Relaxed surfaces of Cs2SnCdTe4 (Fddd)

Miller indices refer to the conventional cell with roughly a = 7.2 Å, b = 14.7 Å, c = 25.9 Å. A slab's termination, or an adsorbate's site, needn't be the most stable one. Unless it was free, the lattice is the bulk crystal's, which may come from another functional.

A (011) slab (4 Cd, 8 Cs, 4 Sn and 16 Te atoms), relaxed in r2SCAN+rVV10:
32
Lattice="7.0031 0 0 0 14.8908 0 0 0 27.6252" pbc="T T F"
Cs 0.813 2.471 8.462
Te 0.901 6.384 8.45
Cs 2.688 9.916 8.462
Te 2.6 13.829 8.45
Te 4.258 3.529 9.987
Te 6.246 10.974 9.987
Sn 2.603 5.68 10.506
Cd 6.072 5.693 10.511
Sn 0.898 13.126 10.506
Cd 4.433 13.138 10.511
Te 6.258 0.35 11.198
Te 4.246 7.796 11.198
Te 0.923 4.942 12.578
Te 2.578 12.388 12.578
Cs 2.706 1.473 12.98
Cs 0.796 8.919 12.98
Cs 4.297 5.955 14.645
Cs 6.207 13.4 14.645
Te 6.08 2.486 15.047
Te 4.425 9.931 15.047
Te 0.745 7.078 16.427
Te 2.757 14.523 16.427
Cd 0.931 1.735 17.114
Sn 4.4 1.748 17.12
Cd 2.571 9.181 17.114
Sn 6.105 9.193 17.12
Te 2.745 3.899 17.639
Te 0.757 11.345 17.639
Te 6.102 1.044 19.175
Cs 6.19 4.958 19.163
Te 4.403 8.49 19.175
Cs 4.315 12.403 19.163

A (001) slab (2 Cd, 4 Cs, 2 Sn and 8 Te atoms), relaxed in r2SCAN+rVV10:
16
Lattice="7.0031 0 0 3.5016 7.454 0 0 0 26.1427" pbc="T T F"
Cs 2.626 1.864 8.182
Te 6.068 4.084 8.252
Te 9.689 7.097 8.252
Sn 4.377 5.591 9.815
Cd 7.879 5.591 9.882
Te 2.734 4.054 11.429
Te 6.02 7.127 11.429
Cs 6.128 1.864 11.524
Cs 4.377 5.591 14.619
Te 4.485 0.327 14.714
Te 7.77 3.4 14.714
Cd 2.626 1.864 16.261
Sn 6.128 1.864 16.328
Te 0.815 0.357 17.891
Te 4.437 3.37 17.891
Cs 7.879 5.591 17.961

A (012) slab (6 Cd, 12 Cs, 6 Sn and 24 Te atoms), relaxed in r2SCAN+rVV10 with the first 26 atoms held:
48
Lattice="7.0031 0 0 3.5016 19.7085 0 0 0 32.9788" pbc="T T F"
Cd 4.377 9.13 12.833
Sn 7.879 9.13 12.833
Te 0.958 2 13.066
Te 6.21 6.934 13.057
Cs 2.626 13.034 14.016
Cs 4.377 17.899 14.087
Te 4.294 4.29 15.046
Te 2.544 9.225 15.038
Sn 2.626 2.095 15.271
Cd 6.128 2.095 15.271
Te 6.045 14.674 15.503
Te 7.796 19.608 15.495
Cs 7.879 5.999 16.454
Cs 6.128 10.864 16.525
Te 0.958 2.19 17.476
Te 9.712 16.964 17.484
Sn 4.377 14.768 17.708
Cd 7.879 14.768 17.708
Te 4.46 7.639 17.941
Te 2.709 12.573 17.933
Cs 6.128 18.672 18.891
Cs 4.377 3.829 18.963
Te 7.796 9.929 19.921
Te 6.045 14.863 19.913
Cd 2.626 7.733 20.146
Sn 6.128 7.733 20.146
Te 7.863 16.146 8.243
Cs 7.793 12.441 9.383
Sn 9.611 16.14 10.34
Te 4.27 18.345 10.286
Cd 6.072 16.108 10.416
Te 4.235 13.914 10.607
Te 2.563 9.086 10.651
Cs 4.308 0.102 11.508
Cs 2.586 5.449 11.864
Te 7.974 16.182 12.601
Te 6.215 11.333 12.688
Te 7.791 5.53 20.29
Te 6.032 0.681 20.378
Cs 4.418 11.414 21.115
Cs 9.698 16.761 21.471
Te 4.44 7.777 22.328
Te 2.768 2.949 22.372
Sn 4.395 0.723 22.639
Cd 0.931 0.756 22.563
Te 6.235 18.227 22.693
Cs 6.214 4.422 23.595
Te 6.144 0.717 24.736

A (013) slab (6 Cd, 12 Cs, 6 Sn and 24 Te atoms), relaxed in r2SCAN+rVV10:
48
Lattice="7.0031 0 0 0 25.8116 0 0 0 28.1203" pbc="T T F"
Te 2.604 6.1 8.186
Te 4.399 19.006 8.186
Te 6.215 8.622 9.824
Te 0.788 21.528 9.824
Cs 2.69 2.768 10.129
Cs 4.313 15.674 10.129
Cd 4.409 6.449 10.321
Sn 0.864 6.455 10.26
Cd 2.595 19.355 10.321
Sn 6.14 19.361 10.26
Cs 2.706 10.219 10.617
Cs 4.297 23.125 10.617
Te 6.231 4.314 10.913
Te 0.773 17.219 10.913
Te 6.024 12.502 11.896
Te 0.979 25.408 11.896
Te 2.515 6.856 12.466
Te 4.488 19.762 12.466
Te 4.304 2.143 13.591
Te 2.699 15.049 13.591
Cs 6.187 8.834 13.659
Cs 0.816 21.739 13.659
Cd 0.867 12.891 14.06
Sn 4.352 12.891 14.06
Sn 2.651 25.797 14.06
Cd 6.136 25.797 14.06
Cs 0.816 4.042 14.461
Te 2.699 10.733 14.529
Cs 6.187 16.948 14.461
Te 4.304 23.639 14.529
Te 4.488 6.02 15.654
Te 2.515 18.926 15.654
Te 0.979 0.374 16.225
Te 6.024 13.28 16.225
Te 0.773 8.562 17.208
Te 6.231 21.468 17.208
Cs 4.297 2.657 17.504
Cs 2.706 15.562 17.504
Cd 2.595 6.427 17.799
Cd 4.409 19.333 17.799
Sn 6.14 6.421 17.86
Sn 0.864 19.326 17.86
Cs 4.313 10.108 17.992
Cs 2.69 23.014 17.992
Te 0.788 4.253 18.296
Te 6.215 17.159 18.296
Te 4.399 6.775 19.934
Te 2.604 19.681 19.934

A (021) slab (6 Cd, 12 Cs, 6 Sn and 24 Te atoms), relaxed in r2SCAN+rVV10 with the first 20 atoms held:
48
Lattice="7.0031 0 0 3.5016 26.8376 0 0 0 29.1317" pbc="T T F"
Cs 4.377 21.631 12.341
Te 2.709 15.069 12.663
Te 7.796 11.769 12.889
Cs 6.128 5.207 13.21
Te 4.46 25.382 13.561
Sn 4.377 17.032 13.671
Cd 7.879 17.032 13.671
Te 4.46 8.683 13.781
Cs 2.626 2.02 14.131
Te 7.796 22.296 14.453
Te 2.709 18.996 14.679
Cs 4.377 12.434 15
Te 2.544 5.771 15.351
Sn 6.128 24.259 15.461
Cd 9.629 24.259 15.461
Te 6.045 15.91 15.571
Cs 7.879 9.247 15.922
Te 6.21 2.685 16.243
Te 7.796 26.223 16.469
Cs 6.128 19.661 16.79
Te 6.046 3.703 8.234
Cs 4.34 7.121 8.994
Te 2.682 0.607 9.195
Cd 0.882 2.612 10.048
Te 4.4 10.927 9.99
Sn 4.38 2.577 10.084
Cs 6.106 14.332 10.72
Te 7.77 7.832 10.864
Te 2.728 4.509 11.205
Cs 7.887 25.228 11.668
Sn 6.117 9.815 11.848
Te 6.072 18.163 11.8
Cd 2.603 9.77 11.873
Te 6.06 1.582 12.082
Te 7.947 12.872 17.05
Sn 0.887 4.639 17.284
Cd 4.4 4.684 17.259
Te 4.433 23.128 17.332
Cs 2.617 16.064 17.464
Te 4.275 9.945 17.927
Te 6.236 6.622 18.268
Cs 0.897 0.122 18.412
Sn 2.624 11.877 19.048
Te 2.604 3.527 19.142
Cd 6.121 11.842 19.084
Te 4.321 13.847 19.937
Cs 2.663 7.333 20.137
Te 7.96 10.751 20.898
